Relaxed point defects in HgGaSbTe (R3m)

Each is one defect in a periodic cell, named by the atoms that it adds and removes. Nearby atoms may have rearranged, and its site needn't be the most stable one. Unless it was free, the lattice is the bulk crystal's, which may come from another functional.

One interstitial H atom (Ga12HHg12Sb12Te12, charge +1), loosely relaxed in r2SCAN+rVV10:
49
Lattice="-8.8442 2.5531 -7.4033 -2.211 -8.9358 -7.4033 -11.0552 1.2765 7.4033" pbc="T T T"
Sb -11.091 -6.384 -11.965
Ga -11.114 -3.811 -11.231
Te -6.608 -3.878 -8.59
Te -11.09 -3.805 -8.603
Te -15.525 -3.742 -8.629
Te -8.831 -0.109 -8.622
Te -4.319 -7.711 -8.543
H -18.628 -4.217 -8.443
Hg -13.299 -5.058 -7.419
Hg -8.854 -5.058 -7.389
Hg -4.358 -5.152 -7.331
Hg -6.596 -1.366 -7.313
Hg -15.464 -1.18 -7.314
Hg -11.082 -1.243 -7.345
Hg -8.809 2.305 -7.25
Hg -17.206 -5.343 -7.097
Sb -13.354 -5.086 -4.694
Sb -8.887 -5.097 -4.67
Sb -13.294 2.549 -4.651
Sb -4.483 -5.104 -4.619
Sb -19.957 -1.269 -4.616
Sb -15.513 -1.26 -4.607
Sb -11.102 -1.274 -4.631
Sb -6.677 -1.284 -4.609
Sb -17.727 -5.094 -4.472
Ga -11.125 -6.366 -4.005
Ga -6.693 -6.399 -3.868
Ga -15.507 1.308 -3.86
Ga -15.493 -6.39 -3.759
Ga -8.895 -2.552 -3.849
Ga -4.463 -2.551 -3.821
Ga -17.724 -2.496 -3.809
Ga -13.299 -2.548 -3.83
Ga -11.1 1.271 -3.817
Ga -6.688 1.253 -3.786
Te -11.359 -6.219 -1.335
Te -13.319 -2.483 -1.194
Te -8.852 -2.547 -1.216
Te -4.436 -2.522 -1.195
Te -15.567 1.312 -1.215
Te -11.1 1.291 -1.189
Te -6.648 1.287 -1.163
Hg -8.86 0.017 0.021
Hg -4.389 0.053 0.032
Hg -11.067 -3.628 0.086
Hg -13.322 0.085 0.055
Sb -8.898 -0.013 2.739
Sb -13.327 0.014 2.776
Ga -11.111 -1.258 3.555

One interstitial H atom (Ga12HHg12Sb12Te12, charge -1), loosely relaxed in r2SCAN+rVV10:
49
Lattice="-8.8442 2.5531 -7.4033 -2.211 -8.9358 -7.4033 -11.0552 1.2765 7.4033" pbc="T T T"
Sb -11.052 -6.372 -12.086
Ga -11.019 -3.821 -11.296
Te -4.389 -7.667 -8.664
Te -11.063 -3.829 -8.657
Te -8.749 -0.032 -8.661
Te -6.591 -3.861 -8.619
Te -15.419 -3.796 -8.63
Hg -13.234 -5.155 -7.385
Hg -8.833 -5.064 -7.38
Hg -17.659 -5.004 -7.402
Hg -10.893 -1.299 -7.364
Hg -15.185 -1.236 -7.295
Sb -4.413 -5.207 -4.734
Sb -17.66 -5.098 -4.675
Sb -13.276 -5.101 -4.662
Sb -8.839 -5.071 -4.658
Sb -11.137 -1.261 -4.655
Sb -19.9 -1.221 -4.679
Sb -6.738 -1.206 -4.726
Sb -13.312 2.525 -4.659
Sb -15.529 -1.288 -4.604
Ga -15.451 -6.47 -3.92
Ga -11.042 -6.358 -3.89
Ga -6.625 -6.409 -3.881
Ga -17.733 -2.552 -3.85
Ga -8.909 -2.488 -3.871
Ga -11.072 1.295 -3.886
Ga -6.616 1.32 -3.887
Ga -13.314 -2.555 -3.835
Ga -15.507 1.269 -3.832
Ga -5.388 -3.095 -3.492
H -6.689 -3.895 -2.99
Te -11.067 -6.349 -1.245
Te -8.716 -2.607 -1.229
Te -13.202 -2.45 -1.212
Te -4.278 -2.468 -1.219
Te -11 1.244 -1.247
Te -15.37 1.332 -1.209
Te -6.661 1.306 -1.249
Hg -15.325 -3.842 -0.049
Hg -10.975 -3.762 -0.006
Hg -8.788 -0.09 0.032
Hg -17.521 -0.007 -0.032
Hg -4.419 0.141 0.031
Hg -19.859 3.787 -0.003
Hg -13.128 0.119 0.238
Sb -8.86 0.008 2.752
Sb -13.498 -0.109 2.905
Ga -11.141 -1.181 3.495

One interstitial Cu atom (CuGa12Hg12Sb12Te12, charge -1), relaxed in r2SCAN+rVV10:
49
Lattice="-8.8442 2.5531 -7.4033 -2.211 -8.9358 -7.4033 -11.0552 1.2765 7.4033" pbc="T T T"
Sb -11.078 -6.373 -12.172
Ga -11.086 -3.823 -11.384
Te -15.457 -3.792 -8.809
Te -4.449 -7.68 -8.725
Te -11.059 -3.853 -8.736
Te -8.859 -0.033 -8.722
Te -6.701 -3.887 -8.497
Hg -13.263 -5.087 -7.483
Hg -11.105 -1.285 -7.512
Hg -8.923 -5.187 -7.388
Hg -17.637 -4.906 -7.405
Hg -15.273 -1.273 -6.281
Sb -11.136 -1.23 -4.782
Sb -13.294 2.537 -4.795
Sb -17.704 -5.073 -4.69
Sb -13.303 -5.094 -4.748
Sb -8.903 -5.093 -4.694
Sb -4.452 -5.108 -4.741
Sb -19.897 -1.284 -4.66
Sb -6.672 -1.268 -4.722
Ga -15.489 -6.373 -3.958
Ga -11.103 -6.384 -3.992
Ga -6.666 -6.402 -4.036
Ga -8.928 -2.499 -4.024
Ga -4.404 -2.522 -4.047
Ga -11.081 1.308 -3.98
Ga -6.656 1.288 -3.988
Ga -13.224 -2.583 -3.816
Ga -15.489 1.366 -3.836
Ga -17.772 -2.588 -3.743
Sb -15.507 -1.264 -3.499
Cu -6.604 -3.853 -1.366
Te -8.778 -2.63 -1.391
Te -4.46 -2.595 -1.434
Te -11.087 -6.415 -1.336
Te -10.994 1.264 -1.339
Te -6.653 1.26 -1.339
Te -15.45 1.43 -1.158
Te -13.086 -2.621 -1.149
Hg -15.382 -3.849 -0.054
Hg -8.765 -0.123 -0.068
Hg -4.445 -0.077 -0.118
Hg -13.195 0.035 -0.1
Hg -10.84 -3.93 0.035
Hg -17.644 0.044 -0.033
Sb -13.252 0.029 2.624
Sb -8.868 -0.006 2.658
Ga -11.069 -1.262 3.448
Hg -11.058 1.256 7.318

One interstitial Cu atom (CuGa23Hg23Sb23Te23, charge +1), relaxed in r2SCAN+rVV10:
93
Lattice="0 2.5531 14.8067 13.2663 -2.5531 7.4033 11.0552 11.4889 0" pbc="T T T"
Hg 0.137 0.048 0.071
Sb 4.41 -0.003 2.763
Sb 6.616 3.819 2.759
Sb 8.823 7.648 2.783
Sb 13.245 7.654 2.815
Sb 11.038 11.487 2.784
Ga 8.82 2.536 3.544
Ga 4.395 2.544 3.553
Ga 6.606 6.355 3.568
Ga 11.025 6.355 3.574
Ga 13.253 10.211 3.567
Te 11.077 -1.242 6.162
Te 8.866 2.542 6.186
Te 13.297 2.546 6.185
Te 4.445 2.564 6.189
Te 6.663 6.374 6.202
Te 11.084 6.374 6.206
Te 15.512 6.388 6.202
Te 8.869 10.208 6.192
Te 13.293 10.219 6.202
Te 17.686 10.233 6.18
Hg 2.245 1.283 7.422
Hg 6.652 1.296 7.435
Hg 15.519 1.297 7.431
Hg 4.448 5.11 7.431
Hg 8.875 5.095 7.434
Hg 13.302 5.098 7.432
Hg 11.089 8.931 7.423
Hg 15.498 8.935 7.436
Hg 11.087 1.381 7.492
Hg 17.641 5.057 7.499
Hg 19.838 8.993 7.466
Sb 2.193 1.269 10.143
Sb 11.036 8.936 10.143
Sb 6.609 1.276 10.16
Sb 11.032 1.266 10.197
Sb 15.464 1.275 10.154
Sb 4.403 5.106 10.16
Sb 8.828 5.102 10.161
Sb 13.254 5.1 10.159
Sb 17.678 5.105 10.205
Sb 15.459 8.929 10.159
Sb 19.88 8.927 10.184
Ga 2.182 3.813 10.932
Ga 8.819 7.657 10.937
Ga 13.236 7.653 10.941
Ga 11.021 11.485 10.921
Ga 15.445 11.476 10.944
Ga 8.803 -0.008 10.965
Ga 13.25 0 10.963
Ga 6.607 3.824 10.953
Ga 11.033 3.827 10.956
Ga 15.45 3.816 10.962
Ga 22.086 7.644 10.961
Ga 17.653 7.654 10.975
Te 8.853 0.012 13.601
Te 13.296 0.012 13.597
Te 6.65 3.84 13.591
Te 11.077 3.837 13.595
Te 15.501 3.842 13.598
Te 2.257 3.856 13.579
Te 8.866 7.639 13.583
Te 13.274 7.653 13.584
Te 17.706 7.667 13.609
Te 11.142 11.464 13.578
Te 15.493 11.514 13.585
Hg 4.46 2.559 14.845
Hg 8.868 2.567 14.821
Hg 13.298 2.564 14.821
Hg 6.658 6.375 14.844
Hg 11.085 6.37 14.842
Hg 15.503 6.383 14.835
Hg 19.93 6.375 14.825
Hg 17.709 10.217 14.824
Hg 22.139 10.215 14.789
Hg 8.897 10.11 14.873
Hg 13.45 10.118 14.921
Sb 8.823 2.549 17.542
Sb 13.249 2.545 17.545
Sb 19.88 6.378 17.547
Sb 17.664 10.204 17.547
Sb 22.09 10.208 17.518
Sb 11.04 6.373 17.565
Sb 15.453 6.378 17.562
Ga 6.616 1.257 18.343
Ga 11.024 1.262 18.308
Ga 19.876 8.929 18.315
Ga 13.241 5.085 18.352
Ga 17.661 5.101 18.351
Ga 15.462 8.916 18.371
Te 17.728 5.115 20.992
Te 19.89 8.924 20.974
Cu 22.165 10.2 21.32

One interstitial F atom (FGa23Hg23Sb23Te23, charge -1), relaxed in r2SCAN+rVV10:
93
Lattice="0 2.5531 14.8067 13.2663 -2.5531 7.4033 11.0552 11.4889 0" pbc="T T T"
Hg 0.032 0.007 0.045
Sb 4.411 -0.035 2.769
Sb 6.588 3.828 2.757
Sb 8.824 7.636 2.806
Sb 13.254 7.639 2.799
Sb 11.031 11.476 2.775
Ga 4.391 2.513 3.571
Ga 8.791 2.563 3.567
Ga 6.593 6.365 3.572
Ga 11.031 6.353 3.586
Ga 13.24 10.194 3.568
Te 11.074 -1.28 6.188
Te 4.388 2.532 6.213
Te 8.841 2.537 6.209
Te 13.275 2.552 6.21
Te 6.643 6.353 6.21
Te 11.054 6.357 6.223
Te 15.475 6.382 6.22
Te 8.856 10.214 6.237
Te 13.286 10.237 6.207
Te 17.682 10.223 6.201
Hg 6.614 1.279 7.448
Hg 11.066 1.265 7.439
Hg 15.511 1.278 7.429
Hg 11.103 8.92 7.417
Hg 4.431 5.078 7.451
Hg 8.852 5.074 7.477
Hg 13.281 5.096 7.459
Hg 17.681 5.089 7.456
Hg 15.489 8.931 7.457
Hg 19.902 8.989 7.455
Hg 2.225 1.265 7.588
Sb 11.052 8.845 10.139
Sb 6.582 1.25 10.172
Sb 11.031 1.247 10.168
Sb 15.463 1.254 10.157
Sb 4.372 5.059 10.176
Sb 8.814 5.055 10.202
Sb 13.246 5.071 10.185
Sb 17.656 5.1 10.183
Sb 15.455 8.932 10.184
Sb 19.885 8.926 10.182
Sb 13.095 12.647 10.295
Ga 8.796 -0.012 10.965
Ga 13.246 -0.018 10.965
Ga 2.172 3.728 10.96
Ga 6.587 3.789 10.972
Ga 11.022 3.785 10.975
Ga 15.45 3.796 10.976
Ga 8.814 7.62 10.962
Ga 13.256 7.623 10.966
Ga 22.084 7.636 10.995
Ga 17.656 7.652 10.977
Ga 15.392 11.491 10.976
Ga 10.642 11.305 11.076
F 8.818 10.391 11.623
Te 8.797 0.011 13.599
Te 13.334 0.017 13.599
Te 2.23 3.833 13.609
Te 6.622 3.827 13.614
Te 11.062 3.83 13.617
Te 15.492 3.834 13.617
Te 13.264 7.641 13.611
Te 8.849 7.718 13.618
Te 17.694 7.686 13.614
Te 15.513 11.458 13.625
Te 11.099 11.488 13.675
Hg 22.125 10.274 14.722
Hg 4.427 2.516 14.85
Hg 8.851 2.556 14.847
Hg 6.689 6.39 14.831
Hg 11.012 6.401 14.838
Hg 15.495 6.387 14.85
Hg 19.887 6.358 14.817
Hg 13.275 2.562 14.854
Hg 13.322 10.176 14.884
Hg 8.846 10.3 14.882
Hg 17.695 10.206 14.987
Sb 22.086 10.386 17.447
Sb 19.852 6.282 17.539
Sb 8.782 2.58 17.574
Sb 13.277 2.572 17.58
Sb 11.029 6.366 17.571
Sb 15.449 6.403 17.578
Sb 17.815 10.107 17.699
Ga 11.019 1.378 18.349
Ga 13.247 5.112 18.371
Ga 17.621 5.062 18.355
Ga 15.504 8.96 18.376
Ga 17.66 12.677 18.357
Ga 20.246 8.748 18.469
Te 17.713 5.108 21.001
Te 19.878 8.97 21.083

One interstitial Na atom (Ga23Hg23NaSb23Te23, charge +1), relaxed in r2SCAN+rVV10:
93
Lattice="0 2.5531 14.8067 13.2663 -2.5531 7.4033 11.0552 11.4889 0" pbc="T T T"
Sb 4.409 -0.005 2.741
Sb 8.834 7.627 2.748
Sb 6.615 3.818 2.764
Sb 11.064 11.494 2.752
Ga 8.823 2.531 3.541
Ga 13.261 10.181 3.55
Ga 4.394 2.54 3.554
Ga 6.59 6.365 3.55
Ga 11.055 6.361 3.559
Te 17.54 10.304 6.145
Te 11.086 -1.289 6.214
Te 8.884 2.537 6.176
Te 4.417 2.583 6.191
Te 13.274 2.558 6.18
Te 6.672 6.382 6.184
Te 11.091 6.371 6.192
Te 15.503 6.362 6.185
Te 8.854 10.215 6.223
Te 13.265 10.217 6.185
Hg 2.228 1.273 7.43
Hg 11.09 1.273 7.43
Hg 6.65 1.37 7.44
Hg 15.498 1.378 7.442
Hg 4.444 5.138 7.406
Hg 8.88 5.079 7.399
Hg 13.302 5.088 7.427
Hg 17.727 5.131 7.433
Hg 11.089 8.905 7.43
Hg 15.409 8.869 7.449
Hg 19.666 9.091 7.367
Na 22.136 7.651 8.042
Sb 4.411 5.101 10.132
Sb 8.826 5.095 10.125
Sb 19.867 8.932 10.141
Sb 2.192 1.263 10.154
Sb 6.621 1.27 10.159
Sb 11.038 1.28 10.154
Sb 15.464 1.273 10.16
Sb 13.252 5.096 10.151
Sb 17.663 5.094 10.157
Sb 11.047 8.937 10.155
Sb 15.458 8.924 10.167
Ga 2.178 3.819 10.891
Ga 6.609 3.818 10.942
Ga 11.03 3.826 10.941
Ga 8.818 7.649 10.891
Ga 15.453 11.475 10.947
Ga 8.827 -0.005 10.951
Ga 13.238 0.009 10.953
Ga 15.444 3.817 10.958
Ga 13.24 7.635 10.954
Ga 17.652 7.63 10.953
Ga 22.084 7.645 11.028
Ga 11.027 11.482 10.962
Te 2.387 3.939 13.536
Te 8.866 7.457 13.546
Te 8.854 -0.009 13.588
Te 13.298 0.005 13.588
Te 6.683 3.804 13.587
Te 11.106 3.798 13.577
Te 15.497 3.854 13.592
Te 13.292 7.665 13.59
Te 17.699 7.659 13.585
Te 11.075 11.499 13.618
Te 15.497 11.46 13.587
Hg 4.512 2.49 14.831
Hg 8.908 2.531 14.829
Hg 13.317 2.545 14.828
Hg 0.299 2.695 14.797
Hg 15.499 6.391 14.831
Hg 19.881 6.365 14.825
Hg 8.893 9.891 14.787
Hg 13.303 10.196 14.84
Hg 17.715 10.194 14.833
Hg 22.138 10.253 14.824
Hg 6.563 6.328 14.853
Hg 11.167 6.31 14.854
Sb 13.241 2.55 17.549
Sb 8.845 2.539 17.554
Sb 11.047 6.372 17.57
Sb 15.464 6.373 17.555
Sb 19.876 6.385 17.552
Sb 13.264 10.196 17.563
Sb 17.676 10.193 17.557
Sb 22.096 10.206 17.554
Ga 6.619 1.254 18.302
Ga 17.661 5.088 18.343
Ga 11.038 1.255 18.369
Ga 13.251 5.091 18.35
Ga 15.46 8.91 18.356
Ga 19.88 8.926 18.368
Te 17.714 5.148 20.984
Te 19.946 8.949 21.016

One interstitial Ni atom (Ga12Hg12NiSb12Te12, charge +2, atomic moments summing to 1.6 μB), loosely relaxed in r2SCAN+rVV10:
49
Lattice="-8.8442 2.5531 -7.4033 -2.211 -8.9358 -7.4033 -11.0552 1.2765 7.4033" pbc="T T T"
Sb -11.068 -6.375 -11.994
Ga -11.048 -3.795 -11.276
Te -4.43 -7.714 -8.729
Te -6.644 -3.84 -8.671
Te -8.888 0.017 -8.729
Te -15.446 -3.802 -8.639
Te -11.045 -3.831 -8.639
Hg -17.653 -5.058 -7.422
Hg -13.236 -5.124 -7.425
Hg -8.812 -5.089 -7.371
Hg -22.026 -5.062 -7.298
Hg -11.013 -1.366 -7.3
Hg -15.455 -1.289 -7.341
Sb -17.705 -5.1 -4.707
Sb -13.283 -5.104 -4.713
Sb -8.884 -5.117 -4.662
Sb -4.453 -5.133 -4.66
Sb -19.906 -1.284 -4.708
Sb -6.68 -1.274 -4.661
Sb -15.475 -1.262 -4.636
Sb -11.076 -1.28 -4.599
Sb -13.287 2.555 -4.605
Ga -15.486 -6.398 -3.984
Ga -4.423 -2.546 -3.97
Ga -11.098 -6.391 -3.898
Ga -6.671 -6.369 -3.86
Ga -13.289 -2.576 -3.871
Ga -8.859 -2.575 -3.861
Ga -17.69 -2.549 -3.909
Ga -15.517 1.29 -3.874
Ga -11.068 1.28 -3.85
Ga -6.614 1.282 -3.873
Te -11.072 -6.409 -1.259
Te -4.365 -2.515 -1.32
Te -13.245 -2.622 -1.248
Te -8.792 -2.564 -1.237
Te -15.51 1.308 -1.249
Te -11.066 1.255 -1.231
Te -6.636 1.29 -1.235
Ni -2.187 -1.276 -0.838
Hg -13.284 -0.035 -0.082
Hg -10.979 -3.86 -0.019
Hg -15.459 -3.742 0.04
Hg -17.585 -0.043 0.044
Hg -8.827 -0.004 -0.02
Hg -4.483 0.078 0.096
Sb -13.289 -0.007 2.627
Sb -8.859 0.006 2.692
Ga -11.075 -1.268 3.418

One interstitial Ni atom (Ga12Hg12NiSb12Te12), loosely relaxed in r2SCAN+rVV10:
49
Lattice="-8.8442 2.5531 -7.4033 -2.211 -8.9358 -7.4033 -11.0552 1.2765 7.4033" pbc="T T T"
Sb -11.181 -6.298 -11.992
Ga -11.137 -3.732 -11.205
Te -4.393 -8.109 -8.77
Te -6.459 -4.146 -8.707
Te -15.456 -3.852 -8.633
Te -11.042 -3.671 -8.581
Hg -17.71 -5.111 -7.454
Hg -4.151 -5.627 -7.386
Hg -13.169 -5.105 -7.408
Hg -8.816 -4.997 -7.406
Hg -15.155 -1.312 -7.384
Hg -10.809 -1.042 -7.38
Hg -21.809 -5.142 -7.263
Sb -13.371 -5.05 -4.686
Sb -8.951 -5.057 -4.682
Sb -4.515 -5.1 -4.708
Sb -17.858 -4.964 -4.733
Sb -15.558 -1.212 -4.675
Sb -11.185 -1.207 -4.677
Sb -6.833 -1.225 -4.699
Sb -20.01 -1.151 -4.629
Sb -13.397 2.601 -4.617
Ga -15.66 -6.226 -3.95
Ga -4.659 -2.524 -3.967
Ga -11.164 -6.341 -3.89
Ga -6.726 -6.326 -3.858
Ga -13.367 -2.504 -3.858
Ga -9.004 -2.509 -3.856
Ga -17.8 -2.434 -3.901
Ga -6.735 1.346 -3.891
Ga -15.595 1.318 -3.8
Ga -11.173 1.323 -3.83
Ni -1.761 -1.763 -2.105
Te -4.273 -2.43 -1.359
Te -11.033 -6.253 -1.26
Te -6.75 1.348 -1.252
Te -13.3 -2.604 -1.218
Te -8.688 -2.592 -1.239
Te -15.407 1.22 -1.165
Te -11.033 1.249 -1.2
Te -19.473 1.231 -1.093
Hg -10.95 -3.671 0.046
Hg -17.267 -0.494 0.105
Hg -8.806 -0.091 0.069
Hg -4.595 0.115 0.065
Hg -13.096 -0.106 0.171
Sb -8.981 0.026 2.782
Sb -13.507 0.112 2.88
Ga -11.171 -1.203 3.697

One interstitial Ni atom (Ga12Hg12NiSb12Te12, charge +1, atomic moments summing to 0.9 μB), relaxed in r2SCAN+rVV10:
49
Lattice="-8.8442 2.5531 -7.4033 -2.211 -8.9358 -7.4033 -11.0552 1.2765 7.4033" pbc="T T T"
Sb -11.048 -6.37 -11.996
Ga -11.045 -3.803 -11.252
Te -4.277 -7.803 -8.68
Te -6.646 -3.84 -8.665
Te -8.9 0.19 -8.676
Te -15.41 -3.865 -8.642
Te -11.022 -3.775 -8.621
Hg -17.551 -5.186 -7.379
Hg -13.156 -5.152 -7.418
Hg -8.813 -5.087 -7.387
Hg -4.463 -5.146 -7.378
Hg -6.671 -1.301 -7.376
Hg -21.731 -4.903 -7.266
Hg -15.671 -1.394 -7.322
Hg -11.07 -1.254 -7.343
Sb -17.688 -5.113 -4.668
Sb -13.267 -5.109 -4.705
Sb -8.867 -5.111 -4.677
Sb -4.442 -5.143 -4.673
Sb -19.903 -1.267 -4.669
Sb -6.676 -1.268 -4.673
Sb -15.486 -1.268 -4.635
Sb -11.067 -1.277 -4.632
Sb -13.277 2.556 -4.633
Ga -4.427 -2.557 -3.986
Ga -15.463 -6.386 -3.91
Ga -11.071 -6.38 -3.882
Ga -6.662 -6.374 -3.864
Ga -17.692 -2.553 -3.892
Ga -13.273 -2.57 -3.89
Ga -8.856 -2.569 -3.869
Ga -15.505 1.299 -3.89
Ga -11.064 1.28 -3.868
Ga -6.615 1.279 -3.852
Te -10.842 -6.279 -1.263
Te -13.329 -2.636 -1.263
Te -4.586 -2.635 -1.35
Te -15.563 1.245 -1.262
Te -8.848 -2.492 -1.241
Te -11.098 1.24 -1.242
Te -6.572 1.285 -1.222
Ni -2.444 -1.413 -1.149
Hg -11.047 -3.717 0.021
Hg -13.325 -0.06 -0.035
Hg -8.811 0.086 -0.016
Hg -4.408 -0.008 0.059
Sb -13.272 0 2.679
Sb -8.855 0.017 2.697
Ga -11.052 -1.257 3.493

One interstitial Ni atom (Ga12Hg12NiSb12Te12, charge +3, atomic moments summing to 0.9 μB), relaxed in r2SCAN+rVV10:
49
Lattice="-8.8442 2.5531 -7.4033 -2.211 -8.9358 -7.4033 -11.0552 1.2765 7.4033" pbc="T T T"
Hg -10.974 -6.333 -14.66
Sb -11.055 -6.371 -11.956
Ga -11.031 -3.787 -11.24
Te -4.439 -7.732 -8.704
Te -8.916 0.031 -8.702
Te -15.464 -3.796 -8.613
Te -11.059 -3.834 -8.607
Te -6.645 -3.839 -8.645
Hg -13.255 -5.124 -7.398
Hg -17.667 -5.048 -7.392
Hg -8.808 -5.08 -7.347
Hg -4.408 -5.04 -7.341
Hg -11.023 -1.369 -7.271
Hg -15.447 -1.278 -7.317
Hg -6.558 -1.311 -7.341
Sb -17.697 -5.097 -4.678
Sb -13.274 -5.107 -4.688
Sb -19.896 -1.281 -4.676
Sb -8.872 -5.117 -4.637
Sb -4.443 -5.135 -4.639
Sb -15.465 -1.262 -4.614
Sb -11.067 -1.279 -4.569
Sb -6.675 -1.27 -4.64
Sb -13.279 2.555 -4.587
Ga -15.47 -6.4 -3.956
Ga -4.406 -2.543 -3.959
Ga -11.077 -6.39 -3.868
Ga -17.671 -2.547 -3.878
Ga -6.649 -6.369 -3.832
Ga -13.271 -2.577 -3.846
Ga -8.84 -2.575 -3.829
Ga -15.501 1.293 -3.85
Ga -11.05 1.284 -3.822
Ga -6.592 1.281 -3.838
Te -4.371 -2.517 -1.306
Te -11.09 -6.403 -1.232
Te -13.26 -2.625 -1.225
Te -8.801 -2.567 -1.207
Te -15.536 1.316 -1.227
Te -11.088 1.254 -1.205
Te -6.654 1.292 -1.205
Ni -2.215 -1.281 -0.802
Hg -13.311 -0.032 -0.075
Hg -10.987 -3.849 0.014
Hg -8.848 -0.005 0.006
Hg -4.501 0.076 0.113
Sb -13.282 -0.005 2.636
Sb -8.855 0.005 2.716
Ga -11.064 -1.263 3.449
